Relaxed structures: Fm-3m Ag(100) on I4/mmm XeF2(101)

4 cells of Ag(100) on 2 of XeF2(101), with [001] along [010]; the film is strained by +0.7% and −0.3% in the plane and −0.4% along its normal. The learned potential PET-MAD placed the film on the substrate, for up to three pairs of terminations. DFT then relaxed up to 6 Å on each side of the interface, with the rest of the substrate held and the rest of the film rigid, and the same atoms of each slab alone.

The interface (Ag24F24Xe12), relaxed in r2SCAN+rVV10:
60
Lattice="4.1127 0 0 0 8.1428 0 0 0 46.08" pbc="T T F"
F 2.031 3.409 6.506
F 4.088 7.48 6.506
Xe 2.036 1.685 7.563
Xe 4.092 5.757 7.563
F 4.098 4.013 8.605
F 2.041 8.084 8.605
F 4.107 1.534 10.121
F 2.05 5.605 10.121
Xe 2.052 3.882 11.193
Xe 4.108 7.954 11.193
F 2.056 2.16 12.257
F 0 6.231 12.257
F 0 3.657 13.763
F 2.056 7.728 13.763
Xe 0 1.911 14.785
Xe 2.056 5.983 14.785
F 0 0.166 15.806
F 2.056 4.237 15.806
F 2.056 1.663 17.313
F 0 5.734 17.313
Xe 0 3.989 18.334
Xe 2.056 8.06 18.334
F 0 2.243 19.356
F 2.056 6.314 19.356
F 2.056 3.74 20.862
F 0 7.811 20.862
Xe 2.081 2.018 21.915
Xe 0.006 6.082 21.892
F 0.027 4.35 22.924
F 2.106 0.309 22.962
F 0.879 6.457 24.76
Xe 2.157 5.161 25.625
Xe 1.399 1.093 26.387
F 3.446 3.861 26.458
F 3.521 6.508 28.209
F 1.436 4.188 28.339
Ag 3.498 4.261 29.432
Ag 1.448 6.371 29.442
Ag 3.498 0.276 29.476
Ag 1.442 2.17 29.463
Ag 1.441 0.201 31.492
Ag 3.497 2.263 31.48
Ag 1.441 4.295 31.502
Ag 3.497 6.303 31.504
Ag 3.497 0.217 33.519
Ag 1.44 2.242 33.518
Ag 3.497 4.271 33.534
Ag 1.44 6.327 33.534
Ag 1.44 0.21 35.563
Ag 3.496 2.246 35.563
Ag 1.44 4.282 35.563
Ag 3.496 6.318 35.563
Ag 3.492 0.209 37.604
Ag 1.436 2.245 37.604
Ag 3.492 4.281 37.604
Ag 1.436 6.317 37.604
Ag 1.436 0.211 39.604
Ag 3.492 2.247 39.604
Ag 1.436 4.282 39.604
Ag 3.492 6.318 39.604

The strained slab of Fm-3m Ag(100) alone (Ag24), relaxed in r2SCAN+rVV10:
24
Lattice="4.1127 0 0 0 8.1428 0 0 0 24" pbc="T T F"
Ag 3.49 0.203 6.96
Ag 1.434 2.239 6.96
Ag 3.49 4.275 6.96
Ag 1.434 6.31 6.96
Ag 1.434 0.203 8.964
Ag 3.49 2.239 8.964
Ag 1.434 4.274 8.964
Ag 3.49 6.31 8.964
Ag 3.491 0.203 10.984
Ag 1.435 2.238 10.984
Ag 3.491 4.274 10.984
Ag 1.435 6.31 10.984
Ag 1.436 0.203 13.015
Ag 3.492 2.238 13.015
Ag 1.436 4.274 13.015
Ag 3.492 6.31 13.015
Ag 3.488 0.201 15.056
Ag 1.432 2.237 15.056
Ag 3.488 4.273 15.056
Ag 1.432 6.309 15.056
Ag 1.432 0.203 17.056
Ag 3.488 2.239 17.056
Ag 1.432 4.274 17.056
Ag 3.488 6.31 17.056
